Relaxed structures from a DFT study of Co(CO)3 adsorbed on Si-terminated CoSi2(111) precovered with 2.7 Co per nm²

They can include metastable forms and reference structures, such as a clean host or a free molecule. Learned potentials proposed many of the starting structures, and made any amorphous part.

A slab (C3Co40O3Si72), relaxed in rev-vdW-DF2 with the first 54 atoms held:
118
Lattice="11.3475 0 0 -5.6737 9.8272 0 0 0 27.5" pbc="T T F"
Si 0 2.184 6
Si 3.783 2.184 6
Si 7.565 2.184 6
Si -1.891 5.46 6
Si 1.891 5.46 6
Si 5.674 5.46 6
Si -3.782 8.735 6
Si 0 8.735 6
Si 3.783 8.735 6
Co 1.891 1.092 6.772
Co 5.674 1.092 6.772
Co 9.456 1.092 6.772
Co 0 4.368 6.772
Co 3.783 4.368 6.772
Co 7.565 4.368 6.772
Co -1.891 7.643 6.772
Co 1.891 7.643 6.772
Co 5.674 7.643 6.772
Si 0 0 7.544
Si 3.783 0 7.544
Si 7.565 0 7.544
Si -1.891 3.276 7.544
Si 1.891 3.276 7.544
Si 5.674 3.276 7.544
Si -3.783 6.552 7.544
Si 0 6.552 7.544
Si 3.783 6.552 7.544
Si 1.891 1.092 9.088
Si 5.674 1.092 9.088
Si 9.456 1.092 9.088
Si 0 4.368 9.088
Si 3.783 4.368 9.088
Si 7.565 4.368 9.088
Si -1.891 7.643 9.088
Si 1.891 7.643 9.088
Si 5.674 7.643 9.088
Co 0 0 9.861
Co 3.783 0 9.861
Co 7.565 0 9.861
Co -1.891 3.276 9.861
Co 1.891 3.276 9.861
Co 5.674 3.276 9.861
Co -3.783 6.552 9.861
Co 0 6.552 9.861
Co 3.783 6.552 9.861
Si 0 2.184 10.633
Si 3.783 2.184 10.633
Si 7.565 2.184 10.633
Si -1.891 5.46 10.633
Si 1.891 5.46 10.633
Si 5.674 5.46 10.633
Si -3.782 8.735 10.633
Si 0 8.735 10.633
Si 3.783 8.735 10.633
Si -1.864 3.26 12.2
Si 1.907 3.265 12.185
Si 5.713 3.265 12.185
Si -3.753 6.523 12.185
Si 0.024 6.525 12.187
Si 3.809 6.536 12.2
Si -5.656 9.819 12.185
Si -1.866 9.813 12.162
Si 1.927 9.82 12.187
Co 3.806 2.176 12.92
Co -3.764 8.719 12.921
Co 0.026 8.72 12.918
Co 0.012 2.177 12.961
Co 7.602 2.177 12.957
Co -1.867 5.431 12.957
Co 1.908 5.442 12.954
Co 5.701 5.444 12.955
Co 3.806 8.73 12.954
Si 1.898 1.088 13.695
Si 5.706 1.087 13.693
Si 3.799 4.37 13.732
Si -1.87 7.618 13.693
Si 1.921 7.627 13.729
Si 5.681 7.628 13.732
Si 9.476 1.081 13.765
Si 0.019 4.356 13.765
Si 7.585 4.356 13.761
Si 3.805 2.179 15.147
Si -3.767 8.718 15.147
Si 0.031 8.718 15.146
Si 0.029 2.167 15.287
Si 7.588 2.169 15.285
Si -1.866 5.448 15.285
Si 1.917 5.446 15.278
Si 5.699 5.445 15.281
Si 3.808 8.72 15.278
Co 1.914 1.078 15.989
Co 5.702 1.082 15.987
Co -1.867 7.624 15.988
Co 1.899 7.639 16.046
Co 9.483 1.067 16.105
Co 3.807 4.335 16.052
Co 0.034 4.358 16.105
Co 7.582 4.358 16.1
Co 5.715 7.639 16.052
Si -1.867 9.813 16.614
Si -1.871 3.264 16.724
Si 3.802 6.54 16.653
Si 1.894 3.28 16.841
Si 5.716 3.282 16.842
Si 0.024 6.515 16.843
Si 7.581 6.512 16.84
Si 1.935 9.825 16.841
Si 5.672 9.822 16.843
Co 3.805 2.162 17.491
Co -3.751 8.724 17.491
Co 0.016 8.728 17.491
Co -1.867 9.813 18.767
C 3.786 1.91 19.29
C -3.524 8.835 19.29
C -0.194 8.871 19.291
O 3.765 2.209 20.425
O -3.774 8.671 20.425
O 0.077 8.736 20.426

A slab (C3Co40O3Si72), relaxed in rev-vdW-DF2 with the first 54 atoms held:
118
Lattice="11.3475 0 0 -5.6737 9.8272 0 0 0 27.5" pbc="T T F"
Si 0 2.184 6
Si 3.783 2.184 6
Si 7.565 2.184 6
Si -1.891 5.46 6
Si 1.891 5.46 6
Si 5.674 5.46 6
Si -3.782 8.735 6
Si 0 8.735 6
Si 3.783 8.735 6
Co 1.891 1.092 6.772
Co 5.674 1.092 6.772
Co 9.456 1.092 6.772
Co 0 4.368 6.772
Co 3.783 4.368 6.772
Co 7.565 4.368 6.772
Co -1.891 7.643 6.772
Co 1.891 7.643 6.772
Co 5.674 7.643 6.772
Si 0 0 7.544
Si 3.783 0 7.544
Si 7.565 0 7.544
Si -1.891 3.276 7.544
Si 1.891 3.276 7.544
Si 5.674 3.276 7.544
Si -3.783 6.552 7.544
Si 0 6.552 7.544
Si 3.783 6.552 7.544
Si 1.891 1.092 9.088
Si 5.674 1.092 9.088
Si 9.456 1.092 9.088
Si 0 4.368 9.088
Si 3.783 4.368 9.088
Si 7.565 4.368 9.088
Si -1.891 7.643 9.088
Si 1.891 7.643 9.088
Si 5.674 7.643 9.088
Co 0 0 9.861
Co 3.783 0 9.861
Co 7.565 0 9.861
Co -1.891 3.276 9.861
Co 1.891 3.276 9.861
Co 5.674 3.276 9.861
Co -3.783 6.552 9.861
Co 0 6.552 9.861
Co 3.783 6.552 9.861
Si 0 2.184 10.633
Si 3.783 2.184 10.633
Si 7.565 2.184 10.633
Si -1.891 5.46 10.633
Si 1.891 5.46 10.633
Si 5.674 5.46 10.633
Si -3.782 8.735 10.633
Si 0 8.735 10.633
Si 3.783 8.735 10.633
Si -1.871 3.264 12.203
Si 1.916 3.263 12.183
Si 5.715 3.277 12.185
Si 0.016 6.536 12.189
Si 3.807 6.537 12.195
Si 7.584 6.515 12.185
Si -5.65 9.812 12.183
Si -1.871 9.816 12.169
Si 1.913 9.821 12.189
Co 3.823 2.18 12.917
Co 1.899 5.442 12.938
Co -3.759 8.702 12.917
Co 0.01 8.73 12.94
Co 3.802 8.737 12.938
Co 0.022 2.171 12.951
Co 7.583 2.173 12.964
Co -1.872 5.449 12.964
Co 5.691 5.449 12.964
Si 1.915 1.078 13.683
Si 5.702 1.095 13.749
Si 9.475 1.09 13.743
Si 0.011 4.353 13.743
Si 3.788 4.365 13.74
Si -1.88 7.617 13.749
Si 1.921 7.626 13.718
Si 5.679 7.64 13.74
Si 7.582 4.358 13.758
Si 3.806 2.16 15.145
Si -3.75 8.726 15.145
Si 0.014 8.727 15.153
Si 0.068 2.145 15.259
Si 7.551 2.163 15.294
Si -1.88 5.482 15.294
Si 1.909 5.455 15.25
Si 5.671 5.461 15.288
Si 3.795 8.723 15.25
Co 1.995 1.032 15.975
Co 1.925 7.624 16.029
Co 5.66 1.084 16.087
Co 9.486 1.08 16.058
Co 0.025 4.348 16.058
Co 3.758 4.334 16.062
Co 7.569 4.365 16.081
Co -1.891 7.659 16.087
Co 5.69 7.682 16.062
Si -1.875 3.266 16.703
Si 3.808 6.537 16.658
Si 7.635 0.011 16.805
Si 0.026 6.486 16.805
Si 0.007 0.103 16.882
Si 1.806 3.219 16.882
Si 5.71 3.318 16.866
Si 7.546 6.499 16.866
Si -1.87 9.815 17.181
Co 0.07 8.695 17.338
Co 3.783 2.235 17.477
Co -3.826 8.709 17.477
Co 1.742 1.178 18.433
C 3.254 1.996 19.301
C -3.884 9.288 19.302
C 0.5 1.896 19.447
O -0.32 2.369 20.105
O 3.663 2.267 20.364
O -3.914 8.798 20.365

A slab (C3Co40O3Si72, net moment 0.7 μB), relaxed in rev-vdW-DF2 with the first 54 atoms held:
118
Lattice="11.3475 0 0 -5.6737 9.8272 0 0 0 27.5" pbc="T T F"
Si 0 2.184 6
Si 3.783 2.184 6
Si 7.565 2.184 6
Si -1.891 5.46 6
Si 1.891 5.46 6
Si 5.674 5.46 6
Si -3.782 8.735 6
Si 0 8.735 6
Si 3.783 8.735 6
Co 1.891 1.092 6.772
Co 5.674 1.092 6.772
Co 9.456 1.092 6.772
Co 0 4.368 6.772
Co 3.783 4.368 6.772
Co 7.565 4.368 6.772
Co -1.891 7.643 6.772
Co 1.891 7.643 6.772
Co 5.674 7.643 6.772
Si 0 0 7.544
Si 3.783 0 7.544
Si 7.565 0 7.544
Si -1.891 3.276 7.544
Si 1.891 3.276 7.544
Si 5.674 3.276 7.544
Si -3.783 6.552 7.544
Si 0 6.552 7.544
Si 3.783 6.552 7.544
Si 1.891 1.092 9.088
Si 5.674 1.092 9.088
Si 9.456 1.092 9.088
Si 0 4.368 9.088
Si 3.783 4.368 9.088
Si 7.565 4.368 9.088
Si -1.891 7.643 9.088
Si 1.891 7.643 9.088
Si 5.674 7.643 9.088
Co 0 0 9.861
Co 3.783 0 9.861
Co 7.565 0 9.861
Co -1.891 3.276 9.861
Co 1.891 3.276 9.861
Co 5.674 3.276 9.861
Co -3.783 6.552 9.861
Co 0 6.552 9.861
Co 3.783 6.552 9.861
Si 0 2.184 10.633
Si 3.783 2.184 10.633
Si 7.565 2.184 10.633
Si -1.891 5.46 10.633
Si 1.891 5.46 10.633
Si 5.674 5.46 10.633
Si -3.782 8.735 10.633
Si 0 8.735 10.633
Si 3.783 8.735 10.633
Si -1.867 3.258 12.206
Si 1.912 3.257 12.185
Si 5.706 3.258 12.186
Si -3.749 6.533 12.186
Si 0.021 6.533 12.186
Si 3.808 6.536 12.196
Si -5.645 9.817 12.186
Si -1.866 9.812 12.166
Si 1.917 9.818 12.185
Co 3.808 2.168 12.929
Co 1.9 5.438 12.935
Co 5.708 5.441 12.937
Co -3.757 8.723 12.943
Co 0.021 8.725 12.928
Co 3.808 8.737 12.935
Co 0.023 2.17 12.961
Co 7.584 2.167 12.965
Co -1.866 5.445 12.957
Si 1.905 1.091 13.733
Si 5.699 1.082 13.738
Si 9.475 1.087 13.747
Si 3.799 4.367 13.711
Si 7.59 4.354 13.743
Si -1.865 7.621 13.732
Si 1.918 7.627 13.709
Si 5.682 7.628 13.716
Si 0.013 4.353 13.755
Si 3.798 2.163 15.159
Si -3.74 8.731 15.175
Si 0.009 8.719 15.158
Si 3.814 8.718 15.249
Si 7.559 2.15 15.289
Si 0.053 2.155 15.287
Si 1.912 5.443 15.252
Si -1.861 5.47 15.287
Si 5.7 5.453 15.252
Co 3.807 4.354 16.008
Co 1.914 7.63 16.004
Co 5.7 7.631 16.024
Co 1.947 1.074 16.054
Co 5.67 1.063 16.068
Co 9.479 1.079 16.07
Co 7.589 4.347 16.065
Co 0.029 4.351 16.084
Co -1.857 7.649 16.054
Si 3.802 6.539 16.623
Si -1.868 3.265 16.694
Si 11.314 0.012 16.827
Si 1.901 3.308 16.834
Si 5.716 3.325 16.79
Si 0.053 6.504 16.83
Si 7.577 6.474 16.828
Si 1.976 9.804 16.787
Si -1.894 9.794 16.948
Co -3.871 8.658 17.432
Co 3.845 2.259 17.491
Co 0.124 8.711 17.492
Co 4.548 0.415 18.965
C 4.151 2.344 19.276
C 0.336 8.935 19.283
O -3.532 8.85 19.629
C -2.51 9.443 19.599
O 4.275 2.91 20.297
O 0.893 8.75 20.3
